Relaxed structures from a DFT study of one Ta atom on free-standing monolayer 1T-PtS2 with one S vacancy in the upper face

They can include metastable forms and reference structures, such as a clean host or a free molecule. Learned potentials proposed many of the starting structures, and made any amorphous part.

A slab (Pt16S31Ta, net moment 3 μB), relaxed in r2SCAN+rVV10:
48
Lattice="14.0943 0 0 -7.0471 12.206 0 0 0 16" pbc="T T F"
Pt 7.67 9.69 6.344
S 7.004 7.589 6.712
S -4.949 11.438 6.66
S -0.08 2.024 7.097
S 3.61 2.135 7.06
S 10.426 2.093 7.109
S -3.563 8.114 7.076
S -0.031 8.129 7.14
S 3.48 8.149 7.114
S -1.764 11.18 7.125
S 5.175 11.25 7.052
S 7.013 2.024 7.152
S -1.804 5.073 7.157
S 1.731 5.074 7.161
S 5.201 5.086 7.184
S 8.797 5.056 7.164
S 1.716 11.186 7.165
Pt 1.625 0.931 8.269
Pt 5.27 7.135 8.315
Pt 8.752 7.091 8.312
Pt -3.571 10.194 8.267
Pt 5.233 1.014 8.377
Pt 8.779 1.014 8.413
Pt 12.352 0.983 8.37
Pt -0.043 4.045 8.378
Pt 3.47 4.053 8.43
Pt 7 4.057 8.387
Pt 10.533 4.056 8.419
Pt -1.806 7.118 8.375
Pt 1.732 7.121 8.388
Pt -0.039 10.167 8.397
Pt 3.497 10.186 8.364
Ta 7.15 10.793 8.386
S 8.675 9.242 9.532
S 5.411 9.313 9.506
S -3.633 12.194 9.543
S 1.671 2.912 9.594
S 5.245 3.031 9.645
S 12.318 2.992 9.631
S -0.036 6.094 9.634
S 7.008 6.123 9.591
S 10.522 6.144 9.646
S -1.869 9.165 9.598
S 1.746 9.156 9.637
S 3.535 12.203 9.633
S 8.757 3.05 9.654
S 3.517 6.165 9.652
S -0.052 12.194 9.656

A slab (Pt16S31Ta, net moment 3 μB), relaxed in r2SCAN+rVV10:
48
Lattice="14.0943 0 0 -7.0471 12.206 0 0 0 16" pbc="T T F"
S 3.696 2.136 6.677
S 10.394 2.136 6.677
S 7.045 7.937 6.677
S -0.002 2.034 6.811
S 7.045 2.027 6.797
S -1.765 5.091 6.809
S 1.76 5.091 6.809
S 5.276 5.091 6.797
S 8.814 5.091 6.797
S -3.523 8.136 6.809
S -0.002 8.139 6.801
S 3.519 8.136 6.809
S -5.289 11.191 6.811
S -1.76 11.189 6.809
S 1.756 11.189 6.809
S 5.284 11.191 6.81
Pt 5.301 1.025 8.048
Pt 8.789 1.025 8.048
Pt 1.82 1.053 8.02
Pt 12.27 1.053 8.02
Pt 3.536 4.082 8.048
Pt 7.045 4.07 8.027
Pt 10.554 4.082 8.048
Pt 5.28 7.103 8.048
Pt 8.81 7.103 8.048
Pt 7.045 10.104 8.02
Pt -0.002 4.079 8.054
Pt -1.762 7.122 8.057
Pt 1.758 7.122 8.057
Pt -3.518 10.168 8.054
Pt -0.002 10.171 8.057
Pt 3.513 10.168 8.054
Ta -0.002 0.001 9.242
S 3.529 0.009 9.299
S 10.561 0.009 9.298
S 1.77 3.055 9.299
S 5.293 3.058 9.287
S 8.797 3.058 9.287
S 12.32 3.055 9.298
S -3.515 6.111 9.323
S -0.002 6.103 9.303
S 3.51 6.111 9.323
S 7.045 6.093 9.288
S 5.286 9.145 9.299
S 8.804 9.145 9.299
S -1.765 9.156 9.303
S 1.761 9.156 9.303
S -0.002 12.195 9.323

A slab (Pt16S31Ta, net moment 3 μB), relaxed in r2SCAN+rVV10:
48
Lattice="14.0943 0 0 -7.0471 12.206 0 0 0 16" pbc="T T F"
Ta -0.002 0.002 6.175
S -5.182 11.132 6.879
S -0.007 2.103 7.054
S 3.753 2.173 7.079
S 10.357 2.158 7.103
S 7.042 7.868 7.077
S 5.222 11.162 7.052
S 7.048 2.033 7.256
S -1.756 5.12 7.288
S 1.758 5.12 7.283
S 5.279 5.089 7.26
S 8.811 5.086 7.256
S -3.508 8.13 7.274
S -0.003 8.139 7.293
S 3.492 8.124 7.284
S -1.748 11.179 7.274
S 1.736 11.167 7.289
Pt 1.763 1.008 8.232
Pt 7.056 10.176 8.23
Pt 12.342 1.011 8.276
Pt 5.281 1.03 8.486
Pt 8.81 1.024 8.492
Pt 0.005 4.09 8.514
Pt 3.527 4.064 8.49
Pt 7.047 4.069 8.497
Pt 10.565 4.064 8.492
Pt -1.767 7.128 8.546
Pt 5.292 7.119 8.489
Pt 8.796 7.117 8.486
Pt -3.51 10.163 8.534
Pt -0.009 10.173 8.546
Pt 3.507 10.156 8.516
Pt 1.748 7.128 8.559
S 3.409 0.061 9.637
S 1.761 2.914 9.638
S 5.406 9.224 9.637
S 8.697 9.223 9.636
S 10.668 0.045 9.66
S 12.342 2.946 9.66
S 5.282 3.05 9.738
S 8.811 3.05 9.739
S 7.047 6.107 9.738
S 7.042 0.008 9.78
S -0.014 6.149 9.824
S 3.525 6.102 9.784
S 10.561 6.104 9.78
S 1.712 9.143 9.825
S -1.773 9.161 9.788

A slab (Pt16S31Ta, net moment 3 μB), relaxed in r2SCAN+rVV10:
48
Lattice="14.0943 0 0 -7.0471 12.206 0 0 0 16" pbc="T T F"
S 5.478 11.38 6.318
S 7.084 7.939 6.393
S 3.511 8.053 6.418
S 0.036 2.046 6.526
S 1.821 5.111 6.547
S 5.311 5.068 6.55
S -3.493 8.125 6.542
S -5.282 11.228 6.5
S 3.593 2.041 6.571
S 7.101 1.997 6.608
S 10.513 2.086 6.568
S -1.745 5.093 6.568
S 8.849 5.061 6.574
S 0.032 8.144 6.613
S -1.686 11.207 6.571
S 1.907 11.14 6.681
Ta 4.043 10.025 7.561
Pt 1.76 1.025 7.73
Pt 7.058 10.228 7.686
Pt 5.31 1.007 7.85
Pt 12.451 1.054 7.789
Pt 0.038 4.08 7.779
Pt 3.554 4.055 7.817
Pt 7.077 4.063 7.821
Pt 10.607 4.071 7.843
Pt -1.747 7.125 7.826
Pt 5.328 7.128 7.766
Pt 8.826 7.122 7.774
Pt -3.515 10.184 7.754
Pt 8.894 1.03 7.908
Pt 1.774 7.112 7.869
Pt 0.03 10.144 7.892
S 8.764 9.22 8.942
S -1.673 3.03 9.042
S 1.765 3.022 9.033
S 7.047 6.124 9.014
S -1.795 9.179 9.045
S -3.566 12.193 9.03
S 5.311 3.052 9.082
S 8.824 3.077 9.088
S -3.513 6.129 9.076
S 0.035 6.091 9.057
S 3.575 6.103 9.071
S 0.043 12.197 9.12
S 5.541 9.107 9.155
S 10.744 0.441 9.375
S 1.394 8.89 9.434
Pt 2.89 10.557 9.682

A slab (Pt16S31Ta, net moment 3 μB), relaxed in r2SCAN+rVV10:
48
Lattice="14.0943 0 0 -7.0471 12.206 0 0 0 16" pbc="T T F"
Ta 0.014 0.011 6.151
S -0.009 2.117 7.032
S -5.22 11.144 7.031
S 5.236 11.163 7
S 10.375 2.142 7.128
S 7.04 7.918 7.128
S 3.645 2.107 7.188
S 7.036 2.032 7.282
S -1.76 5.12 7.297
S 1.758 5.12 7.305
S 5.276 5.08 7.282
S 8.8 5.083 7.275
S -3.495 8.125 7.297
S 0.002 8.141 7.325
S 3.497 8.13 7.299
S -1.736 11.172 7.306
S 1.74 11.173 7.299
Pt 1.769 1.023 8.258
Pt 12.339 1.032 8.256
Pt 7.061 10.174 8.256
Pt 5.273 1.019 8.524
Pt 8.812 1.025 8.51
Pt -0.005 4.096 8.532
Pt 3.517 4.061 8.524
Pt 7.04 4.067 8.525
Pt 10.559 4.066 8.502
Pt 5.292 7.123 8.509
Pt 8.798 7.115 8.502
Pt -3.505 10.158 8.533
Pt 3.511 10.167 8.529
Pt -1.755 7.127 8.577
Pt 1.758 7.129 8.577
Pt 0.004 10.168 8.578
S 3.414 0.032 9.685
S 10.68 0.058 9.659
S 1.733 2.945 9.685
S 12.334 2.949 9.668
S 5.388 9.224 9.659
S 8.718 9.211 9.668
S 7.046 0.013 9.798
S 5.276 3.048 9.777
S 8.81 3.052 9.761
S 3.532 6.099 9.797
S 7.046 6.108 9.761
S 10.56 6.099 9.791
S 0.001 6.153 9.848
S -1.72 9.133 9.849
S 1.734 9.141 9.842

A slab (Pt16S31Ta, net moment 3 μB), relaxed in r2SCAN+rVV10:
48
Lattice="14.0943 0 0 -7.0471 12.206 0 0 0 16" pbc="T T F"
Pt 2.484 0.694 6.343
S 3.969 2.323 6.711
S -5.341 10.749 6.66
S -0.116 2.077 7.053
S 10.44 2.108 7.11
S 1.722 5.094 7.113
S 6.996 7.99 7.06
S -3.524 8.121 7.127
S -0.016 8.146 7.14
S -1.769 11.212 7.076
S 5.247 11.24 7.096
S 7.059 2.037 7.164
S -1.79 5.104 7.166
S 5.237 5.137 7.184
S 8.793 5.098 7.153
S 3.511 8.148 7.16
S 1.744 11.209 7.157
Pt 5.275 1.059 8.312
Pt 3.495 4.052 8.315
Pt -3.575 10.18 8.268
Pt 7.046 10.311 8.268
Ta 1.269 0.595 8.385
Pt 8.793 1.033 8.419
Pt 12.364 0.994 8.371
Pt -0.033 4.062 8.365
Pt 7.026 4.093 8.388
Pt 10.551 4.073 8.414
Pt -1.784 7.134 8.398
Pt 1.738 7.123 8.388
Pt 8.778 7.145 8.378
Pt 5.264 7.152 8.43
Pt -0.028 10.188 8.375
Pt 3.515 10.198 8.377
S 3.374 0.05 9.533
S 1.681 2.84 9.506
S 8.757 9.233 9.544
S 6.98 -0.001 9.646
S 10.607 0.019 9.631
S 12.334 3.02 9.634
S 5.241 3.053 9.591
S -0.016 6.093 9.638
S 7.037 6.126 9.645
S -1.832 9.22 9.599
S 1.744 9.168 9.634
S 5.354 9.28 9.594
S 8.777 3.074 9.655
S 3.459 6.054 9.651
S 10.548 6.131 9.657

A slab (Pt16S31Ta, net moment 3 μB), relaxed in r2SCAN+rVV10:
48
Lattice="14.0943 0 0 -7.0471 12.206 0 0 0 16" pbc="T T F"
S -0.224 2.051 6.336
S 10.292 2.169 6.317
S 3.802 2.069 6.38
S 5.392 5.24 6.416
S 8.809 5.194 6.432
S 7.042 2.032 6.501
S -1.725 5.08 6.532
S 7.031 8.063 6.465
S -3.509 8.169 6.544
S 5.248 11.157 6.545
S 1.697 4.943 6.632
S 0.004 8.089 6.572
S 3.485 8.098 6.58
S 1.745 11.149 6.55
S -5.304 11.245 6.6
S -1.718 11.188 6.596
Pt 3.643 4.094 7.616
Pt 12.164 1.012 7.687
Pt 7.073 4.127 7.679
Pt 10.503 4.099 7.691
Pt 8.793 1.018 7.753
Pt 1.74 7.033 7.821
Pt -1.763 7.091 7.808
Pt 5.29 7.151 7.802
Pt 8.795 7.177 7.767
Pt 0.016 10.123 7.826
Pt 3.496 10.138 7.809
Pt -3.509 10.203 7.818
Pt 7.019 10.259 7.835
Pt 5.409 0.99 7.856
Pt -0.104 3.935 7.897
Ta 0.614 0.684 8.018
Pt 2.776 1.83 8.488
S 8.785 3.082 8.95
S 12.099 2.988 8.995
S 5.365 3.122 8.994
S 3.534 6.015 9.008
S 7.066 6.12 8.993
S 10.539 6.104 9.019
S -1.776 9.122 9.049
S 3.512 12.205 9.005
S -0.035 5.99 9.068
S 1.763 9.085 9.063
S -5.311 9.208 9.055
S 5.295 9.199 9.065
S 0.085 12.155 9.094
S -3.337 12.067 9.261
S 0.914 2.469 9.683

A slab (Pt16S31Ta, net moment 3 μB), relaxed in r2SCAN+rVV10:
48
Lattice="14.0943 0 0 -7.0471 12.206 0 0 0 16" pbc="T T F"
S -0.093 2.169 6.329
S -5.217 11.043 6.327
S 10.417 2.099 6.439
S 7.024 7.975 6.439
S 5.305 11.203 6.432
S -1.788 5.065 6.518
S 8.749 5.053 6.547
S -3.557 8.129 6.517
S 0 8.14 6.55
S 3.504 8.123 6.532
S 1.738 11.182 6.532
S 3.394 1.962 6.604
S 6.95 2.009 6.591
S 5.212 5.018 6.591
S 1.75 5.092 6.596
S -1.765 11.179 6.595
Ta 1.426 0.824 7.471
Pt 12.396 0.999 7.633
Pt 7.061 10.239 7.632
Pt 3.546 10.187 7.723
Pt 8.8 1.011 7.776
Pt 6.998 4.042 7.83
Pt 10.54 4.045 7.775
Pt -0.038 4.099 7.813
Pt -1.786 7.109 7.766
Pt 1.755 7.133 7.816
Pt 5.273 7.119 7.777
Pt 8.771 7.109 7.775
Pt -3.519 10.127 7.812
Pt 0.006 10.163 7.816
Pt 5.235 0.958 7.898
Pt 3.445 4.059 7.898
S 10.673 0.032 8.921
S 5.362 9.231 8.921
S 8.794 3.035 9.036
S 12.315 2.979 8.982
S -0.047 6.105 9.038
S 7.024 6.102 9.037
S 10.553 6.095 9.027
S -1.786 9.117 9.038
S 1.798 9.178 9.04
S 8.736 9.18 8.981
S 5.229 3.021 9.115
S 3.529 6.129 9.06
S 0.023 12.202 9.06
S 1.629 3.459 9.41
S -3.24 11.892 9.409
Pt 2.207 1.277 9.673

A slab (Pt16S31Ta, net moment 3 μB), relaxed in r2SCAN+rVV10:
48
Lattice="14.0943 0 0 -7.0471 12.206 0 0 0 16" pbc="T T F"
S 10.463 2.071 6.539
S 0.071 2.104 6.567
S 3.487 2.054 6.722
S 6.93 2.073 6.67
S -1.793 5.075 6.72
S 1.689 5.085 6.744
S 5.233 5.117 6.713
S 8.803 5.072 6.728
S -3.556 8.147 6.725
S -0.051 8.143 6.731
S 3.469 8.128 6.703
S 7.009 8.169 6.721
S -5.316 11.202 6.717
S -1.804 11.204 6.728
S 1.71 11.21 6.694
S 5.254 11.253 6.685
Pt 8.718 1.037 7.887
Ta 12.287 1.355 7.92
Pt 3.495 10.217 7.9
Pt 1.73 1.04 7.959
Pt 5.246 1.029 7.976
Pt 10.548 4.046 7.967
Pt -0.051 4.059 7.993
Pt 3.481 4.09 7.968
Pt 7.001 4.084 7.952
Pt -1.805 7.124 7.98
Pt 1.717 7.139 7.979
Pt 8.768 7.129 7.96
Pt 5.24 7.16 7.969
Pt -3.564 10.184 7.971
Pt -0.037 10.186 7.959
Pt 6.998 10.218 7.954
S 3.494 0.002 9.229
S 7.009 0.001 9.217
S 14.049 0.031 9.226
S 8.762 3.024 9.18
S 1.729 3.071 9.234
S 5.247 3.08 9.203
S -0.039 6.092 9.225
S 3.486 6.129 9.222
S 7.002 6.125 9.208
S 10.519 6.075 9.203
S -1.801 9.172 9.228
S 1.753 9.201 9.187
S 5.226 9.224 9.19
S 8.754 9.166 9.202
Pt 10.644 0.132 9.332
S -1.812 3.179 9.461

A slab (Pt16S31Ta, net moment 3 μB), relaxed in r2SCAN+rVV10:
48
Lattice="14.0943 0 0 -7.0471 12.206 0 0 0 16" pbc="T T F"
S 3.695 2.171 6.117
S 7 7.838 6.053
S 5.326 11.076 6.086
S 0.056 2.043 6.239
S 6.946 2.052 6.248
S 8.764 5.042 6.241
S 5.22 5.074 6.225
S -3.536 8.119 6.243
S -5.265 11.185 6.215
S -1.812 5.068 6.312
S 1.694 5.097 6.322
S -0.016 8.132 6.275
S 3.474 8.129 6.273
S -1.784 11.188 6.26
S 1.741 11.23 6.251
S 10.512 2.027 6.405
Pt 8.69 1.029 7.449
Pt 7.071 10.015 7.362
Pt 1.833 1.024 7.487
Pt 5.242 1.019 7.514
Pt 3.482 4.077 7.517
Pt 6.981 4.063 7.49
Pt -1.788 7.12 7.524
Pt 5.237 7.118 7.477
Pt 8.767 7.091 7.46
Pt -3.535 10.153 7.502
Pt -0.013 10.179 7.498
Pt 3.528 10.302 7.461
Pt -0.061 4.029 7.558
Pt 10.503 4.111 7.559
Pt 1.732 7.143 7.552
Ta 13.535 0.203 7.758
Pt 11.269 1.037 8.358
S 6.999 6.101 8.719
S 8.762 9.13 8.696
S 5.293 9.18 8.679
S 1.805 9.251 8.73
S 1.752 3.013 8.773
S 8.718 3.046 8.783
S 5.232 3.058 8.762
S -0.042 6.088 8.789
S 3.489 6.119 8.794
S 10.519 6.154 8.78
S -1.779 9.158 8.753
S -3.558 12.187 8.756
S -0.032 12.195 8.759
S 12.212 3.14 8.895
S 12.843 0.133 9.947

A slab (Pt16S31Ta, net moment 3 μB), relaxed in r2SCAN+rVV10:
48
Lattice="14.0943 0 0 -7.0471 12.206 0 0 0 16" pbc="T T F"
S 8.648 5.145 5.944
S 6.871 2.046 6.029
S 10.492 2.026 6.047
S 6.927 8.006 6.011
S -1.832 5.105 6.069
S 5.058 5.071 6.133
S -3.592 8.168 6.095
S 1.763 11.164 6.12
S -0.018 8.093 6.156
S 3.426 8.084 6.204
S -1.789 11.171 6.19
S 3.562 2.072 6.294
S 1.632 4.919 6.448
S 5.317 11.336 6.375
S -5.342 11.436 6.538
Pt 8.735 1.026 7.22
Pt 10.392 4.123 7.21
Pt 6.952 4.077 7.263
Pt 8.721 7.116 7.301
Pt -1.824 7.114 7.36
Pt 5.194 7.115 7.398
Pt 0.002 10.141 7.386
Pt 3.494 10.198 7.38
Pt 5.325 0.968 7.479
Pt -0.317 4.014 7.512
Pt 1.691 7.085 7.491
Pt -3.522 10.134 7.47
Pt 7.025 10.114 7.535
Pt 3.525 4.052 7.633
Pt 11.505 0.967 7.847
Pt 2.07 0.995 8.094
Ta 13.777 0.15 8.46
S 8.696 3.058 8.462
S 10.462 6.094 8.536
S 6.988 6.08 8.552
S -1.765 9.102 8.635
S 1.764 9.184 8.629
S 0.114 12.178 8.616
S 5.407 3.023 8.709
S 11.893 3.112 8.661
S 5.224 9.105 8.673
S 8.784 9.057 8.669
S 3.477 6.145 8.784
S -0.121 6.251 8.769
S -3.194 11.983 8.901
S 0.531 2.624 9.051
S 2.573 2.877 9.434
S 5.184 12.203 10.056

A slab (Pt16S31Ta, net moment 3 μB), relaxed in r2SCAN+rVV10:
48
Lattice="14.0943 0 0 -7.0471 12.206 0 0 0 16" pbc="T T F"
S 6.924 7.826 5.906
S 8.648 5.04 6.028
S 10.466 2.04 6.051
S -3.573 8.117 6.122
S -5.318 11.189 6.137
S 1.694 11.158 6.136
S 5.201 11.283 6.112
S 6.826 1.997 6.228
S -1.77 4.989 6.242
S 3.37 8.035 6.223
S -0.045 8.075 6.234
S 5.021 4.925 6.277
S -1.832 11.226 6.288
S 1.638 4.849 6.726
S 3.221 2.017 6.956
Pt 6.997 10.03 7.195
Pt 8.762 0.993 7.292
Pt 10.401 4.064 7.328
Pt 8.709 7.063 7.297
Pt 3.468 10.186 7.315
Pt 6.942 4.022 7.415
Pt -1.834 7.082 7.443
Pt 5.187 7.092 7.38
Pt -3.586 10.131 7.448
Pt -0.041 10.149 7.44
Pt 11.881 0.992 7.565
Pt 1.68 7.098 7.591
Pt 5.246 0.964 7.682
Ta 0.216 0.213 7.783
Pt -0.318 3.987 7.87
Pt 3.522 4.122 7.984
S 8.675 9.067 8.54
S 5.277 9.173 8.511
S 8.724 3.004 8.573
S 6.976 6.088 8.581
S 10.439 6.08 8.615
S -1.834 9.107 8.678
S 1.757 9.214 8.661
S 0.102 12.168 8.68
S 11.873 2.987 8.789
S -0.127 6.176 8.832
S 5.416 3.036 8.947
S 3.546 6.314 8.883
Pt 2.08 1.202 8.994
S -3.278 11.879 9.056
S 12.89 0.053 9.539
S 0.705 2.924 9.671
S 2.482 3.829 10.094

A slab (Pt16S31Ta, net moment 3 μB), relaxed in r2SCAN+rVV10:
48
Lattice="14.0943 0 0 -7.0471 12.206 0 0 0 16" pbc="T T F"
S 10.375 2.114 6.029
S 8.7 5.086 6.117
S 7.027 8.012 6.06
S -5.247 11.172 6.085
S 1.718 11.166 6.145
S 5.377 11.343 6.125
S 6.868 1.989 6.226
S -3.538 8.101 6.18
S -0.003 8.053 6.24
S 3.459 8.097 6.187
S -1.718 4.952 6.27
S 5.102 4.99 6.264
S -1.8 11.18 6.273
S 3.146 1.993 6.605
S 1.651 4.824 6.601
Ta 1.014 0.817 7.321
Pt 3.553 10.214 7.333
Pt 7.061 10.248 7.325
Pt 8.764 1.007 7.371
Pt 12.482 1.151 7.393
Pt 6.959 4.04 7.436
Pt 10.456 4.043 7.394
Pt 5.263 7.136 7.4
Pt 8.753 7.11 7.399
Pt -1.783 7.044 7.46
Pt 1.73 7.05 7.534
Pt -3.521 10.117 7.494
Pt 0 10.13 7.451
Pt 5.191 0.949 7.611
Pt -0.233 3.845 7.789
Pt 3.503 4.062 7.847
S 10.609 0.033 8.545
S 8.726 3.034 8.623
S 7.007 6.101 8.644
S 1.814 9.171 8.644
S 5.348 9.246 8.552
S 10.499 6.07 8.675
S -1.789 9.078 8.683
S 8.73 9.156 8.651
S 0.013 12.178 8.678
S 11.997 2.94 8.773
S -0.06 6.073 8.804
S 3.59 6.229 8.788
S 5.358 2.998 8.855
S -3.246 11.867 9.099
Pt 1.961 0.938 9.446
S 0.692 2.836 9.741
S 2.512 3.737 9.971

A slab (Pt16S31Ta, net moment 3 μB), relaxed in r2SCAN+rVV10:
48
Lattice="14.0943 0 0 -7.0471 12.206 0 0 0 16" pbc="T T F"
S 6.241 12.109 6.272
S 3.464 8.179 6.442
S 1.744 11.231 6.433
S 6.946 2.092 6.462
S 10.659 2.173 6.528
S 1.625 5.012 6.499
S -1.841 5.101 6.515
S 5.201 5.119 6.472
S 8.728 5.164 6.476
S -3.538 8.2 6.526
S -0.034 8.159 6.502
S 7.046 8.314 6.483
S -5.075 11.163 6.499
S 3.303 1.95 6.591
S -1.746 11.194 6.568
Ta 1.132 0.993 7.522
Pt 8.814 1.092 7.653
Pt 3.426 4.053 7.731
Pt 6.962 4.121 7.724
Pt 1.717 7.109 7.709
Pt 5.25 7.2 7.677
Pt 8.758 7.206 7.738
Pt 3.496 10.224 7.655
Pt 7.125 10.364 7.74
Pt 5.267 1.021 7.803
Pt -0.154 4.026 7.827
Pt 10.474 4.175 7.781
Pt -1.778 7.137 7.765
Pt 0.034 10.188 7.762
Pt 12.416 1.357 7.888
Pt -3.43 10.169 7.872
S 10.592 0.038 8.833
S 5.287 9.308 8.824
S 7.107 0.077 8.932
S 3.507 6.125 8.917
S 1.64 3.025 8.959
S 5.214 3.091 8.984
S 8.722 3.095 8.967
S -0.023 6.122 8.989
S 6.982 6.175 8.951
S 10.493 6.196 9.01
S 1.707 9.103 9.017
S 8.77 9.202 9.047
S -1.687 9.113 9.066
S 12.172 3.269 9.176
S -3.005 11.959 9.422
S 6.721 12.186 9.404
Pt 1.932 0.33 9.728

A slab (Pt16S31Ta, net moment 3 μB), relaxed in r2SCAN+rVV10:
48
Lattice="14.0943 0 0 -7.0471 12.206 0 0 0 16" pbc="T T F"
S -5.241 11.199 6.538
S 7.03 7.976 6.569
S 0.003 2.003 6.693
S 7.058 2 6.711
S 10.548 2.021 6.701
S 3.573 2.052 6.669
S 1.754 5.05 6.727
S 5.279 5.043 6.722
S -1.773 5.062 6.73
S 8.803 5.084 6.743
S -3.56 8.104 6.72
S -0.017 8.095 6.723
S 3.509 8.092 6.716
S -1.814 11.136 6.726
S 1.767 11.141 6.719
S 5.316 11.12 6.685
Pt 1.782 1.021 7.886
Pt 12.344 0.955 7.899
Ta 7.323 9.979 7.923
Pt 5.28 0.984 7.95
Pt 8.825 0.972 7.967
Pt -0.011 4.028 7.958
Pt 3.512 4.032 7.975
Pt 7.045 4.03 7.967
Pt 10.567 4.033 7.978
Pt -1.779 7.091 7.979
Pt 1.751 7.084 7.97
Pt 5.279 7.071 7.959
Pt 8.784 7.104 7.994
Pt -3.574 10.138 7.966
Pt -0.014 10.138 7.958
Pt 3.546 10.126 7.952
S 1.739 3.019 9.216
S 5.287 3.005 9.202
S 8.808 3.006 9.22
S 12.336 2.971 9.186
S -0.007 6.063 9.227
S 3.498 6.063 9.228
S 7.039 6.056 9.234
S 10.54 6.077 9.224
S -1.801 9.148 9.202
S 1.757 9.131 9.201
S 5.292 9.113 9.225
S -3.565 12.195 9.178
S 0 12.169 9.205
S 3.572 12.158 9.188
Pt 7.082 12.014 9.332
S -5.19 9.068 9.462

A slab (Pt16S31), relaxed in r2SCAN+rVV10:
47
Lattice="14.0943 0 0 -7.0471 12.206 0 0 0 16" pbc="T T F"
S -0.02 2.008 6.712
S -5.315 11.179 6.713
S 5.275 11.178 6.713
S 3.514 2.025 6.774
S 7.027 2.027 6.791
S 10.54 2.025 6.775
S -1.789 5.063 6.753
S 1.749 5.063 6.753
S 5.272 5.068 6.792
S 8.782 5.067 6.792
S -3.555 8.12 6.754
S -0.02 8.122 6.75
S 3.514 8.12 6.754
S 7.027 8.11 6.777
S -1.785 11.184 6.753
S 1.745 11.184 6.753
Pt 1.694 0.974 7.928
Pt 12.36 0.974 7.928
Pt 7.027 10.212 7.929
Pt 5.244 0.999 8.025
Pt 8.81 0.999 8.025
Pt -0.02 4.04 7.98
Pt 3.49 4.036 8.025
Pt 10.563 4.036 8.025
Pt 7.027 4.053 8.049
Pt -1.785 7.103 7.997
Pt 1.745 7.103 7.996
Pt 5.274 7.125 8.027
Pt 8.78 7.125 8.027
Pt -3.555 10.163 7.981
Pt -0.02 10.16 7.997
Pt 3.515 10.163 7.982
S 1.703 2.981 9.232
S 12.351 2.981 9.233
S -0.02 6.08 9.238
S -1.788 9.143 9.239
S 1.747 9.143 9.239
S 5.293 9.201 9.235
S 8.761 9.201 9.235
S -3.611 12.185 9.233
S 3.571 12.185 9.233
S 5.254 3.03 9.287
S 8.8 3.03 9.287
S 3.502 6.088 9.253
S 7.027 6.1 9.288
S 10.552 6.088 9.253
S -0.02 12.19 9.253
